Relaxed structures: Pm-3m AuZn(110) on Fm-3m CaO(100)

5 cells of AuZn(110) on 6 of CaO(100), with [1-1-2] along [01-3]; the film is strained by +2.4% and −3.5% in the plane and +1.6% along its normal. The learned potential PET-MAD placed the film on the substrate, for up to three pairs of terminations. DFT then relaxed up to 6 Å on each side of the interface, with the rest of the substrate held and the rest of the film rigid, and the same atoms of each slab alone.

The interface (30 Au, 48 Ca, 48 O and 30 Zn atoms), relaxed in r2SCAN+rVV10:
156
Lattice="3.3892 6.7783 0 -6.7783 6.7783 0 0 0 44.8" pbc="T T F"
O -0.001 3.386 6.948
Ca -1.694 5.081 6.917
Ca 1.696 5.081 6.917
O -3.39 6.775 6.948
O -0.001 6.775 6.948
O 3.389 6.775 6.948
Ca -5.083 8.47 6.917
Ca -1.694 8.47 6.917
Ca 1.696 8.47 6.917
O -3.39 10.165 6.948
O -0.001 10.165 6.948
Ca -1.694 11.859 6.917
Ca -3.388 3.388 9.283
Ca 0.001 3.388 9.283
O -1.695 5.084 9.293
O 1.694 5.084 9.293
Ca -6.778 6.777 9.283
Ca -3.389 6.777 9.283
Ca 0.001 6.777 9.283
O -5.085 8.473 9.293
O -1.695 8.473 9.293
O 1.694 8.473 9.293
Ca -3.389 10.166 9.283
O -1.695 11.862 9.293
O 0 0 11.675
Ca -1.695 1.695 11.675
O -3.389 3.389 11.675
O 0 3.389 11.675
Ca -5.084 5.084 11.675
Ca -1.695 5.084 11.675
Ca 1.695 5.084 11.675
O -3.389 6.778 11.675
O 0 6.778 11.675
Ca -5.084 8.473 11.675
Ca -1.695 8.473 11.675
O -3.389 10.168 11.675
Ca 0 0 14.072
O -1.695 1.695 14.072
Ca -3.389 3.389 14.072
Ca 0 3.389 14.072
O -5.084 5.084 14.072
O -1.695 5.084 14.072
O 1.695 5.084 14.072
Ca -3.389 6.778 14.072
Ca 0 6.778 14.072
O -5.084 8.473 14.072
O -1.695 8.473 14.072
Ca -3.389 10.168 14.072
O 0 0 16.468
Ca -1.695 1.695 16.468
O -3.389 3.389 16.468
O 0 3.389 16.468
Ca -5.084 5.084 16.468
Ca -1.695 5.084 16.468
Ca 1.695 5.084 16.468
O -3.389 6.778 16.468
O 0 6.778 16.468
Ca -5.084 8.473 16.468
Ca -1.695 8.473 16.468
O -3.389 10.168 16.468
Ca 0 0 18.865
O -1.695 1.695 18.865
Ca -3.389 3.389 18.865
Ca 0 3.389 18.865
O -5.084 5.084 18.865
O -1.695 5.084 18.865
O 1.695 5.084 18.865
Ca -3.389 6.778 18.865
Ca 0 6.778 18.865
O -5.084 8.473 18.865
O -1.695 8.473 18.865
Ca -3.389 10.168 18.865
Ca -1.685 1.696 21.244
Ca -5.081 5.086 21.23
Ca 1.693 5.088 21.244
Ca -1.691 8.476 21.229
O -3.364 3.407 21.255
O 0.001 3.394 21.283
Ca -1.691 5.08 21.251
O -6.753 6.8 21.264
O -3.384 6.778 21.263
O -0.021 6.76 21.263
Ca -5.081 8.481 21.256
O -3.405 10.157 21.252
O -1.677 1.699 23.511
O -5.063 5.089 23.494
O 1.687 5.094 23.51
O -1.7 8.474 23.488
Ca -3.386 6.781 23.623
Ca -0.046 10.112 23.647
Ca -3.328 10.229 23.638
Ca 0.01 3.392 23.686
Ca 3.349 6.715 23.663
Ca 0.053 6.856 23.658
O -1.733 5.06 23.824
O -5.033 8.505 23.78
Zn -1.736 5.169 25.828
Zn -4.945 8.447 25.798
Au -4.628 5.936 26.593
Au -2.373 7.633 26.575
Au 0.541 8.65 26.674
Zn -1.646 10.126 26.664
Au -3.905 11.516 26.695
Zn -0.405 0.677 26.798
Au 0.053 3.365 26.795
Zn 0.53 6.016 26.768
Au -1.112 5.365 28.815
Zn -1.45 2.688 28.861
Au -3.742 4.074 28.882
Zn 1.425 4.124 28.919
Zn -3.424 6.769 28.851
Zn -0.768 8.043 28.886
Au -5.725 8.213 28.95
Au -3.062 9.468 28.899
Zn -2.662 12.282 28.927
Au 1.684 6.797 29.048
Zn -2.395 4.765 31.144
Zn -1.718 10.215 31.146
Zn -0.344 0.744 31.199
Au -0.032 3.425 31.154
Zn 0.265 6.108 31.167
Au -4.752 6.169 31.203
Au -2.062 7.472 31.198
Au 0.63 8.831 31.162
Zn -4.415 8.89 31.18
Au -4.072 11.591 31.186
Zn -1.349 2.691 33.401
Au -3.722 4.046 33.401
Zn 1.362 4.046 33.401
Au -1.01 5.402 33.401
Zn -3.383 6.758 33.401
Au 1.701 6.758 33.401
Au -5.755 8.114 33.401
Zn -0.671 8.114 33.401
Au -3.044 9.469 33.401
Zn -2.705 12.181 33.401
Au 0.009 3.368 35.618
Au -4.736 6.079 35.618
Au -2.025 7.435 35.618
Au 0.686 8.79 35.618
Au -4.058 11.502 35.618
Zn -0.333 0.657 35.66
Zn -2.367 4.724 35.66
Zn 0.345 6.08 35.66
Zn -4.4 8.791 35.66
Zn -1.689 10.147 35.66
Au -3.719 4.039 37.889
Au -1.008 5.395 37.889
Au 1.703 6.751 37.889
Au -5.753 8.106 37.889
Au -3.042 9.462 37.889
Zn -1.346 2.686 37.958
Zn 1.366 4.041 37.958
Zn -3.379 6.753 37.958
Zn -0.668 8.108 37.958
Zn -2.701 12.175 37.958

The strained slab of Pm-3m AuZn(110) alone (30 Au and 30 Zn atoms), relaxed in r2SCAN+rVV10:
60
Lattice="3.3892 6.7783 0 -6.7783 6.7783 0 0 0 25.6" pbc="T T F"
Zn -0.33 0.675 7.114
Zn -2.37 4.738 7.115
Zn 0.36 6.102 7.115
Zn -4.392 8.807 7.113
Zn -1.675 10.162 7.115
Au 0.015 3.394 7.187
Au -4.741 6.099 7.184
Au -2.023 7.45 7.187
Au 0.696 8.81 7.182
Au -4.051 11.516 7.184
Zn -1.353 2.729 9.389
Zn 1.363 4.085 9.391
Zn -3.39 6.792 9.388
Zn -0.67 8.149 9.386
Zn -2.709 12.216 9.391
Au -3.727 4.082 9.47
Au -1.014 5.439 9.456
Au 1.701 6.795 9.47
Au -5.759 8.152 9.462
Au -3.044 9.502 9.463
Zn -0.341 0.714 11.702
Au -0.004 3.421 11.685
Zn -2.374 4.78 11.699
Au -4.747 6.131 11.688
Zn 0.329 6.135 11.699
Au -2.039 7.49 11.683
Zn -4.411 8.848 11.699
Au 0.673 8.843 11.689
Zn -1.703 10.203 11.702
Au -4.073 11.559 11.689
Zn -1.336 2.696 13.917
Au -3.709 4.052 13.917
Zn 1.375 4.052 13.917
Au -0.997 5.407 13.917
Zn -3.37 6.763 13.917
Au 1.714 6.763 13.917
Au -5.742 8.119 13.917
Zn -0.658 8.119 13.917
Au -3.031 9.474 13.917
Zn -2.692 12.186 13.917
Au 0.022 3.373 16.133
Au -4.723 6.084 16.133
Au -2.012 7.44 16.133
Au 0.699 8.796 16.133
Au -4.045 11.507 16.133
Zn -0.321 0.663 16.175
Zn -2.354 4.73 16.175
Zn 0.357 6.085 16.175
Zn -4.388 8.797 16.175
Zn -1.676 10.152 16.175
Au -3.707 4.045 18.405
Au -0.995 5.4 18.405
Au 1.716 6.756 18.405
Au -5.74 8.111 18.405
Au -3.029 9.467 18.405
Zn -1.333 2.691 18.473
Zn 1.379 4.046 18.473
Zn -3.366 6.758 18.473
Zn -0.655 8.113 18.473
Zn -2.688 12.18 18.473
